Relaxed point defects in KScZnSeS2 (Cmc21)

Each is one defect in a periodic cell, named by the atoms that it adds and removes. Nearby atoms may have rearranged, and its site needn't be the most stable one. Unless it was free, the lattice is the bulk crystal's, which may come from another functional.

P in place of one S atom (K10PS19Sc10Se10Zn10, charge -1), relaxed in r2SCAN:
60
Lattice="0 0 10.1652 -9.6634 -7.1566 0 9.6634 -7.1566 0" pbc="T T T"
Sc 1.917 -7.119 0
Se -3.873 -8.982 0.523
Se 0 -8.97 0.508
Se 3.875 -8.982 0.523
Se -1.933 -1.834 0.523
Se 1.931 -1.834 0.523
S -0.001 -13.478 2.512
Zn -7.731 -7.69 2.542
Zn -3.862 -7.684 2.547
Zn 3.863 -7.685 2.548
Zn 7.729 -7.689 2.541
S -5.805 -6.316 2.511
S -1.941 -6.318 2.498
S 1.943 -6.316 2.497
S 5.804 -6.316 2.511
K -1.936 -10.842 2.632
K 1.935 -10.841 2.632
Zn 0.002 -7.767 2.617
K -3.866 -3.707 2.62
K -0.001 -3.723 2.616
K 3.865 -3.706 2.622
S -3.906 -8.837 4.521
S 3.908 -8.837 4.521
S -1.93 -1.668 4.525
S 1.93 -1.668 4.526
P -0.002 -8.919 4.585
Sc 1.861 -7.251 5.039
Sc -1.86 -7.249 5.036
Sc -5.777 -7.167 5.07
Sc 5.777 -7.168 5.071
Sc 0 -0.027 5.067
Se -1.927 -12.488 5.606
Se 1.926 -12.487 5.605
Se -3.878 -5.312 5.607
Se -0.001 -5.301 5.605
Se 3.88 -5.315 5.607
K 0 -10.556 7.614
S -5.804 -7.99 7.603
S -1.94 -7.974 7.627
S 1.941 -7.976 7.626
S 5.804 -7.99 7.603
Zn -7.734 -6.622 7.62
Zn -3.861 -6.62 7.611
Zn 0.002 -6.62 7.607
Zn 3.862 -6.62 7.612
Zn 7.733 -6.622 7.621
S 0 -0.841 7.602
K -3.852 -10.593 7.665
K 3.853 -10.595 7.667
K -1.938 -3.458 7.665
K 1.94 -3.459 7.665
S -1.927 -12.639 9.605
S 1.926 -12.639 9.604
S -3.879 -5.477 9.601
S -0.001 -5.462 9.597
S 3.879 -5.476 9.601
Sc -5.793 -7.124 10.147
Sc 5.792 -7.123 10.147
Sc -0.001 -14.285 10.15
Sc -1.917 -7.12 10.163

P in place of one S atom (K10PS19Sc10Se10Zn10, charge +1), loosely relaxed in r2SCAN:
60
Lattice="0 0 10.1652 -9.6634 -7.1566 0 9.6634 -7.1566 0" pbc="T T T"
Sc -1.984 -7.105 0.014
Sc 1.986 -7.105 0.014
Se -3.902 -8.979 0.491
Se 3.905 -8.979 0.489
Se -1.914 -1.838 0.518
Se 1.916 -1.839 0.518
Se 0.001 -8.939 0.58
K -1.977 -10.898 2.445
K 1.979 -10.898 2.444
S 0 -13.481 2.517
Zn -7.762 -7.718 2.54
Zn -3.949 -7.714 2.506
Zn 3.952 -7.713 2.505
Zn 7.761 -7.719 2.54
S -5.851 -6.331 2.524
S -2.039 -6.323 2.509
S 2.042 -6.322 2.51
S 5.853 -6.33 2.523
K 0.001 -3.772 2.499
K -3.863 -3.727 2.53
K 3.864 -3.728 2.53
Zn 0.002 -7.63 2.583
S -4.017 -8.908 4.484
S 4.018 -8.906 4.484
S -1.887 -1.707 4.53
S 1.889 -1.705 4.531
P 0.001 -8.259 4.806
Sc -5.926 -7.181 5.066
Sc -2.345 -7.231 5.073
Sc 2.345 -7.231 5.072
Sc 5.929 -7.18 5.066
Sc 0 -0.025 5.068
Se 0.001 -5.933 5.386
Se -1.898 -12.441 5.596
Se 1.901 -12.442 5.596
Se -3.959 -5.27 5.635
Se 3.958 -5.273 5.633
S -5.844 -7.966 7.596
S -2.034 -7.981 7.641
S 2.036 -7.981 7.641
S 5.845 -7.966 7.595
Zn -7.766 -6.594 7.621
Zn 7.766 -6.592 7.621
S -0.001 -0.838 7.598
K -3.847 -10.595 7.728
K 3.848 -10.594 7.728
Zn 0.001 -6.785 7.685
Zn -3.935 -6.582 7.67
Zn 3.936 -6.582 7.669
K 0.001 -10.554 7.766
K -1.97 -3.453 7.776
K 1.972 -3.453 7.775
S 0.001 -5.482 9.549
S -1.911 -12.618 9.608
S 1.912 -12.618 9.608
S -3.916 -5.452 9.641
S 3.917 -5.452 9.641
Sc 0.001 -14.284 10.15
Sc 5.844 -7.12 10.15
Sc -5.843 -7.121 10.151

P in place of one S atom (K10PS19Sc10Se10Zn10, atomic moments summing to 0.7 μB), relaxed in r2SCAN:
60
Lattice="0 0 10.1652 -9.6634 -7.1566 0 9.6634 -7.1566 0" pbc="T T T"
Sc -0.002 -14.247 0.036
Se -3.858 -8.997 0.523
Se 0.001 -8.996 0.523
Se 3.857 -8.998 0.521
Se -1.95 -1.855 0.515
Se 1.949 -1.853 0.526
P 0 -13.417 2.526
Zn -7.801 -7.679 2.542
Zn -3.869 -7.693 2.537
Zn 0.001 -7.69 2.535
Zn 3.872 -7.693 2.534
Zn 7.807 -7.683 2.533
S -5.802 -6.341 2.519
S -1.934 -6.327 2.516
S 1.936 -6.327 2.515
S 5.806 -6.343 2.515
K -1.948 -10.858 2.609
K 1.95 -10.859 2.614
K -3.868 -3.703 2.612
K -0.001 -3.693 2.611
K 3.869 -3.706 2.613
S -3.856 -8.836 4.524
S 0.001 -8.826 4.522
S 3.857 -8.836 4.522
S -1.954 -1.693 4.528
S 1.959 -1.696 4.53
Sc 0.004 -0.023 5.003
Sc -5.804 -7.2 5.06
Sc -1.934 -7.189 5.065
Sc 1.937 -7.189 5.064
Sc 5.805 -7.204 5.055
Se -1.958 -12.475 5.6
Se 1.96 -12.474 5.61
Se -3.862 -5.317 5.606
Se 0.002 -5.318 5.602
Se 3.865 -5.316 5.605
S -5.796 -7.987 7.602
S -1.931 -7.99 7.599
S 1.934 -7.989 7.598
S 5.799 -7.986 7.597
Zn -7.749 -6.622 7.622
Zn -3.867 -6.623 7.618
Zn 0.001 -6.624 7.615
Zn 3.87 -6.622 7.616
Zn 7.75 -6.623 7.615
S 0 -0.825 7.6
K -3.868 -10.61 7.697
K 0.002 -10.628 7.691
K 3.87 -10.61 7.698
K -1.921 -3.423 7.671
K 1.923 -3.422 7.672
S -1.959 -12.632 9.599
S 1.957 -12.63 9.605
S -3.859 -5.484 9.606
S 0.001 -5.478 9.598
S 3.86 -5.483 9.604
Sc -5.806 -7.124 10.149
Sc -1.929 -7.121 10.142
Sc 1.931 -7.121 10.141
Sc 5.806 -7.127 10.146
